Relaxed point defects in Nb3Al2C (P4132)

Each is one defect in a periodic cell, named by the atoms that it adds and removes. Nearby atoms may have rearranged, and its site needn't be the most stable one. Unless it was free, the lattice is the bulk crystal's, which may come from another functional.

One interstitial O atom (Al32C16Nb48O), relaxed in PBEsol with the lattice free:
97
Lattice="7.0672 7.0672 -7.0639 -7.0672 7.0639 -7.0672 -7.0639 7.0672 7.0672" pbc="T T T"
Nb -1.452 13.816 -11.487
Al -0.482 11.085 -11.069
Nb -2.652 16.222 -10.28
Al -4.021 13.643 -10.109
Nb 2.087 10.913 -9.715
C -0.887 15.015 -9.724
Al -2.258 11.875 -9.332
Nb 0.316 13.252 -9.148
Nb -0.31 9.724 -8.521
Al 2.266 8.349 -8.32
Al -4.792 15.402 -8.339
C 0.894 11.489 -7.953
Nb -2.077 14.448 -7.951
Al -3.038 10.103 -7.576
Nb -4.417 12.673 -7.389
Nb -0.875 12.055 -6.77
Al -6.553 7.574 -6.561
Al 0.493 7.567 -6.566
Al -6.558 14.621 -6.569
Nb -5.619 10.28 -6.192
Nb 1.452 10.301 -6.175
C -2.66 13.241 -6.204
Nb -5.599 17.346 -6.162
Al -1.278 9.326 -5.806
Al -8.313 16.394 -5.786
Nb -3.848 7.944 -5.627
Nb 3.218 7.974 -5.606
Nb -3.84 15.009 -5.607
Nb -3.227 11.473 -5.019
Al -5.787 5.785 -4.807
Al 1.274 5.797 -4.8
Al -5.798 12.85 -4.81
Nb -1.418 13.859 -4.511
Nb -1.455 6.747 -4.425
C -4.423 9.705 -4.431
C 2.646 9.729 -4.405
Nb -8.513 13.818 -4.412
C -4.397 16.774 -4.407
Al -0.482 11.095 -4.057
Al -0.485 4.027 -4.028
Al -7.569 11.09 -4.032
Nb -6.184 8.509 -3.856
Nb 0.881 8.529 -3.848
Nb -6.167 15.58 -3.834
Nb -2.655 9.117 -3.235
Nb -9.707 16.215 -3.223
Nb -2.638 16.203 -3.207
Al -11.061 13.646 -3.051
Al -4.025 6.559 -3.046
Al -4.049 13.646 -3.041
Nb 2.094 3.856 -2.66
C -0.887 7.932 -2.668
Nb -5.011 10.901 -2.662
C -0.885 15.016 -2.686
Nb 2.076 10.929 -2.645
C -7.945 15.022 -2.647
Al -2.454 11.674 -2.462
Al -2.252 4.804 -2.266
Al -9.324 11.87 -2.26
Nb 0.32 6.184 -2.084
Nb -6.762 13.253 -2.08
Nb 0.382 13.317 -2.079
Nb -0.312 2.649 -1.46
Nb -7.381 9.711 -1.463
O -1.454 12.674 -1.462
Nb -0.269 9.624 -1.425
Al -4.802 8.33 -1.286
Al -11.863 15.408 -1.283
C 0.887 4.412 -0.895
Nb -2.073 7.366 -0.883
C 0.889 11.449 -0.893
C -6.196 11.468 -0.895
Nb -9.14 14.444 -0.883
Nb -2.071 14.51 -0.819
Al -3.043 3.067 -0.489
Al -10.101 10.107 -0.493
Al -3.033 10.079 -0.49
Nb -4.404 5.615 -0.318
Nb -11.479 12.676 -0.32
Nb -4.504 12.71 -0.276
Nb -0.876 4.987 0.308
Nb -7.944 12.051 0.312
Nb -0.811 12.056 0.374
Al -6.561 7.57 0.485
C -2.639 6.183 0.886
Nb -5.599 10.288 0.873
C -9.716 13.241 0.879
C -2.679 13.243 0.881
Al -1.276 2.265 1.272
Al -8.331 9.336 1.266
Nb -3.827 7.96 1.445
Nb -3.215 4.42 2.079
Nb -10.272 11.476 2.086
Nb -3.199 11.49 2.068
Al -5.779 5.815 2.258
C -4.399 9.731 2.638
Nb -6.154 8.529 3.21
